Relaxed structures from a DFT study of SiMe3(OMe) adsorbed on Si(100)-(2×1), with one Cl on each dimer atom

They can include metastable forms and reference structures, such as a clean host or a free molecule. Learned potentials proposed many of the starting structures, and made any amorphous part.

A slab (C4Cl8H28OSi57), relaxed in r2SCAN+rVV10 with the first 32 atoms held:
98
Lattice="10.8715 0 0 0 10.8715 0 0 0 32" pbc="T T F"
H 0.805 0.805 5.004
H 6.24 0.804 5
H 1.913 1.913 5.004
H 7.35 1.914 5
H 3.523 3.523 5.004
H 8.958 3.522 5
H 4.63 4.63 5.004
H 10.068 4.632 5
H 0.804 6.24 5
H 6.241 6.241 5.004
H 7.348 7.348 5.004
H 1.914 7.35 5
H 3.522 8.958 5
H 8.959 8.959 5.004
H 4.632 10.068 5
H 10.066 10.066 5.004
Si 0 0 5.927
Si 5.436 0 5.927
Si 2.718 2.718 5.927
Si 8.154 2.718 5.927
Si 0 5.436 5.927
Si 5.436 5.436 5.927
Si 2.718 8.154 5.927
Si 8.154 8.154 5.927
Si 4.077 1.359 7.286
Si 9.513 1.359 7.286
Si 1.359 4.077 7.286
Si 6.795 4.077 7.286
Si 4.077 6.795 7.286
Si 9.513 6.795 7.286
Si 1.359 9.513 7.286
Si 6.795 9.513 7.286
Si 8.132 0.022 8.642
Si 5.457 2.696 8.643
Si 10.85 2.74 8.642
Si 8.176 5.414 8.643
Si 2.697 5.457 8.642
Si 0.022 8.132 8.642
Si 5.414 8.176 8.642
Si 2.74 10.85 8.643
Si 1.36 1.361 9.922
Si 4.077 4.076 9.923
Si 6.793 6.794 9.921
Si 9.513 9.513 9.92
Si 6.795 1.359 10.077
Si 9.512 4.075 10.077
Si 1.36 6.794 10.076
Si 4.079 9.513 10.078
Si -0.001 0.002 11.242
Si 2.718 2.719 11.247
Si 5.435 5.436 11.245
Si 8.152 8.155 11.24
Si 5.437 0.001 11.476
Si 8.153 2.716 11.475
Si 0.002 5.433 11.471
Si 2.721 8.153 11.472
Si 9.577 1.291 12.727
Si 4.012 1.426 12.729
Si 1.427 4.015 12.728
Si 6.727 4.14 12.725
Si 4.141 6.727 12.726
Si 9.447 6.859 12.713
Si 6.864 9.448 12.725
Si 1.295 9.578 12.717
Si 2.212 0.503 13.934
Si 0.504 2.215 13.935
Si 4.928 3.226 13.943
Si 7.652 5.94 13.929
Si 5.942 7.649 13.932
Si 10.375 8.648 13.926
Si 8.666 10.36 13.941
Si 3.217 4.939 13.953
Cl 0.034 8.107 15.837
Cl 2.696 0.006 15.876
Cl 0.01 2.702 15.876
Cl 5.433 2.721 15.876
Cl 8.148 5.448 15.868
Cl 2.702 5.455 15.873
Cl 5.454 8.141 15.871
Cl 8.185 10.843 15.885
H 10.713 5.211 17.669
H 3.198 8.622 17.727
H 0.388 9.735 18.315
O 1.122 6.627 18.378
C 10.786 5.906 18.508
H 9.912 6.568 18.478
C 3.263 8.34 18.78
H 3.974 7.514 18.859
H 3.667 9.191 19.333
C 0.387 9.275 19.306
H 10.76 5.331 19.44
Si 1.584 7.844 19.401
H 10.234 8.967 19.529
H 0.657 10.047 20.031
H 2.307 6.335 21.232
C 1.652 7.206 21.154
H 0.664 6.916 21.52
H 2.036 7.972 21.833

A slab (C4Cl8H28OSi57), relaxed in r2SCAN+rVV10 with the first 32 atoms held:
98
Lattice="10.8715 0 0 0 10.8715 0 0 0 32" pbc="T T F"
H 0.805 0.805 5.004
H 6.24 0.804 5
H 1.913 1.913 5.004
H 7.35 1.914 5
H 3.523 3.523 5.004
H 8.958 3.522 5
H 4.63 4.63 5.004
H 10.068 4.632 5
H 0.804 6.24 5
H 6.241 6.241 5.004
H 7.348 7.348 5.004
H 1.914 7.35 5
H 3.522 8.958 5
H 8.959 8.959 5.004
H 4.632 10.068 5
H 10.066 10.066 5.004
Si 0 0 5.927
Si 5.436 0 5.927
Si 2.718 2.718 5.927
Si 8.154 2.718 5.927
Si 0 5.436 5.927
Si 5.436 5.436 5.927
Si 2.718 8.154 5.927
Si 8.154 8.154 5.927
Si 4.077 1.359 7.286
Si 9.513 1.359 7.286
Si 1.359 4.077 7.286
Si 6.795 4.077 7.286
Si 4.077 6.795 7.286
Si 9.513 6.795 7.286
Si 1.359 9.513 7.286
Si 6.795 9.513 7.286
Si 8.132 0.022 8.644
Si 5.458 2.696 8.642
Si 10.85 2.74 8.643
Si 8.175 5.414 8.642
Si 2.696 5.457 8.643
Si 0.022 8.133 8.642
Si 5.415 8.176 8.643
Si 2.74 10.849 8.641
Si 1.359 1.357 9.92
Si 4.078 4.076 9.922
Si 6.797 6.795 9.922
Si 9.514 9.513 9.923
Si 6.795 1.361 10.078
Si 9.511 4.077 10.077
Si 1.358 6.796 10.076
Si 4.078 9.515 10.076
Si 0.001 0 11.245
Si 2.719 2.713 11.241
Si 5.438 5.436 11.243
Si 8.157 8.152 11.245
Si 5.436 0.003 11.475
Si 8.153 2.719 11.476
Si 10.869 5.437 11.471
Si 2.717 8.158 11.471
Si 9.579 1.294 12.726
Si 4.012 1.426 12.729
Si 1.423 4.01 12.713
Si 6.729 4.144 12.729
Si 4.143 6.733 12.717
Si 9.449 6.861 12.73
Si 6.864 9.45 12.721
Si 1.294 9.58 12.727
Si 2.214 0.505 13.942
Si 0.505 2.218 13.936
Si 4.924 3.232 13.937
Si 3.212 4.94 13.923
Si 7.648 5.943 13.941
Si 5.939 7.654 13.929
Si 10.373 8.656 13.944
Si 8.66 10.367 13.939
Cl 2.682 5.429 15.847
Cl 2.703 0.005 15.88
Cl 0.006 2.723 15.87
Cl 5.405 2.753 15.884
Cl 8.129 5.457 15.883
Cl 0.007 8.159 15.877
Cl 5.434 8.162 15.86
Cl 8.156 10.869 15.872
H 5.162 5.611 17.593
H 2.987 7.994 17.591
H 3.158 3.546 18.304
H 1.435 3.544 18.723
C 5.196 5.738 18.677
C 3.115 8.034 18.675
O 2.335 5.367 18.887
H 6.007 6.437 18.901
H 3.881 8.781 18.896
C 2.408 3.958 18.989
H 5.467 4.775 19.118
H 2.174 8.382 19.108
Si 3.572 6.364 19.357
H 2.653 3.636 20.009
C 3.67 6.411 21.221
H 3.88 5.423 21.637
H 4.468 7.079 21.555
H 2.733 6.765 21.656

A slab (C4Cl8H28OSi57), relaxed in r2SCAN+rVV10 with the first 32 atoms held:
98
Lattice="10.8715 0 0 0 10.8715 0 0 0 32" pbc="T T F"
H 0.805 0.805 5.004
H 6.24 0.804 5
H 1.913 1.913 5.004
H 7.35 1.914 5
H 3.523 3.523 5.004
H 8.958 3.522 5
H 4.63 4.63 5.004
H 10.068 4.632 5
H 0.804 6.24 5
H 6.241 6.241 5.004
H 7.348 7.348 5.004
H 1.914 7.35 5
H 3.522 8.958 5
H 8.959 8.959 5.004
H 4.632 10.068 5
H 10.066 10.066 5.004
Si 0 0 5.927
Si 5.436 0 5.927
Si 2.718 2.718 5.927
Si 8.154 2.718 5.927
Si 0 5.436 5.927
Si 5.436 5.436 5.927
Si 2.718 8.154 5.927
Si 8.154 8.154 5.927
Si 4.077 1.359 7.286
Si 9.513 1.359 7.286
Si 1.359 4.077 7.286
Si 6.795 4.077 7.286
Si 4.077 6.795 7.286
Si 9.513 6.795 7.286
Si 1.359 9.513 7.286
Si 6.795 9.513 7.286
Si 8.132 0.023 8.641
Si 5.457 2.696 8.643
Si 10.85 2.739 8.642
Si 8.176 5.415 8.643
Si 2.697 5.458 8.642
Si 0.022 8.132 8.643
Si 5.414 8.176 8.642
Si 2.74 10.85 8.644
Si 1.358 1.359 9.923
Si 4.076 4.077 9.922
Si 6.794 6.796 9.922
Si 9.513 9.516 9.92
Si 6.795 1.358 10.077
Si 9.514 4.076 10.077
Si 1.361 6.795 10.077
Si 4.077 9.512 10.078
Si 0 0 11.246
Si 2.715 2.72 11.245
Si 5.435 5.436 11.243
Si 8.153 8.159 11.241
Si 8.155 2.715 11.472
Si 0.003 5.435 11.472
Si 2.719 8.153 11.476
Si 5.436 10.87 11.474
Si 9.578 1.293 12.728
Si 4.008 1.423 12.721
Si 1.424 4.012 12.73
Si 6.73 4.14 12.718
Si 4.143 6.728 12.729
Si 9.449 6.864 12.712
Si 6.86 9.447 12.729
Si 1.293 9.578 12.727
Si 2.213 0.504 13.939
Si 0.501 2.216 13.945
Si 4.934 3.218 13.929
Si 3.225 4.93 13.942
Si 7.66 5.935 13.923
Si 5.947 7.642 13.937
Si 10.367 8.654 13.938
Si 8.658 10.367 13.943
Cl 8.193 5.453 15.849
Cl 2.716 0.003 15.873
Cl 5.437 2.708 15.861
Cl 10.869 2.713 15.878
Cl 2.745 5.416 15.884
Cl 5.466 8.122 15.884
Cl 10.862 8.149 15.872
Cl 8.167 10.866 15.881
H 7.9 2.925 17.588
H 5.71 5.292 17.564
H 7.681 7.367 18.303
C 5.656 5.155 18.646
C 7.763 2.883 18.671
H 4.85 4.445 18.848
H 9.393 7.389 18.762
H 7.007 2.124 18.885
O 8.508 5.556 18.909
C 8.418 6.964 19.007
H 8.706 2.551 19.112
H 5.364 6.112 19.088
Si 7.274 4.544 19.352
H 8.147 7.286 20.02
C 7.141 4.484 21.213
H 6.344 3.805 21.527
H 6.913 5.467 21.633
H 8.073 4.136 21.664

A slab (C4Cl8H28OSi57), relaxed in r2SCAN+rVV10 with the first 32 atoms held:
98
Lattice="10.8715 0 0 0 10.8715 0 0 0 32" pbc="T T F"
H 0.805 0.805 5.004
H 6.24 0.804 5
H 1.913 1.913 5.004
H 7.35 1.914 5
H 3.523 3.523 5.004
H 8.958 3.522 5
H 4.63 4.63 5.004
H 10.068 4.632 5
H 0.804 6.24 5
H 6.241 6.241 5.004
H 7.348 7.348 5.004
H 1.914 7.35 5
H 3.522 8.958 5
H 8.959 8.959 5.004
H 4.632 10.068 5
H 10.066 10.066 5.004
Si 0 0 5.927
Si 5.436 0 5.927
Si 2.718 2.718 5.927
Si 8.154 2.718 5.927
Si 0 5.436 5.927
Si 5.436 5.436 5.927
Si 2.718 8.154 5.927
Si 8.154 8.154 5.927
Si 4.077 1.359 7.286
Si 9.513 1.359 7.286
Si 1.359 4.077 7.286
Si 6.795 4.077 7.286
Si 4.077 6.795 7.286
Si 9.513 6.795 7.286
Si 1.359 9.513 7.286
Si 6.795 9.513 7.286
Si 8.132 0.022 8.642
Si 5.458 2.696 8.642
Si 10.85 2.74 8.643
Si 8.176 5.414 8.643
Si 2.697 5.458 8.642
Si 0.023 8.132 8.642
Si 5.415 8.175 8.644
Si 2.739 10.851 8.643
Si 1.359 1.36 9.924
Si 4.077 4.078 9.921
Si 6.795 6.794 9.924
Si 9.514 9.513 9.92
Si 6.795 1.359 10.075
Si 9.513 4.077 10.078
Si 1.36 6.795 10.075
Si 4.077 9.513 10.077
Si 10.87 0.001 11.244
Si 2.719 2.721 11.245
Si 5.435 5.434 11.245
Si 8.157 8.155 11.243
Si 5.437 0.001 11.473
Si 8.153 2.716 11.473
Si 0.002 5.438 11.473
Si 2.717 8.154 11.473
Si 9.575 1.292 12.726
Si 4.013 1.427 12.724
Si 1.425 4.014 12.726
Si 6.729 4.139 12.726
Si 4.143 6.73 12.724
Si 9.45 6.862 12.725
Si 6.862 9.448 12.721
Si 1.291 9.577 12.723
Si 2.212 0.506 13.929
Si 0.502 2.216 13.935
Si 4.931 3.221 13.943
Si 3.223 4.935 13.939
Si 7.652 5.938 13.93
Si 5.945 7.649 13.93
Si 10.368 8.659 13.942
Si 8.654 10.368 13.942
Cl 2.708 0.016 15.867
Cl 0.011 2.709 15.873
Cl 5.417 2.72 15.882
Cl 2.729 5.445 15.875
Cl 8.142 5.445 15.869
Cl 5.496 8.123 15.877
Cl 0.006 8.167 15.875
Cl 8.146 10.862 15.875
H 2.903 8.275 17.402
H 5.125 10.61 17.661
H 4.732 6.17 18.303
C 2.752 8.405 18.476
H 1.94 9.125 18.611
C 4.886 10.642 18.726
H 6.425 6.117 18.824
H 4.128 0.543 18.877
H 2.408 7.45 18.882
C 5.447 6.547 19.043
O 5.558 7.955 18.983
H 5.788 0.078 19.259
Si 4.309 8.981 19.335
H 5.134 6.206 20.037
C 4.008 9.018 21.178
H 3.199 9.709 21.429
H 3.724 8.034 21.558
H 4.902 9.34 21.717
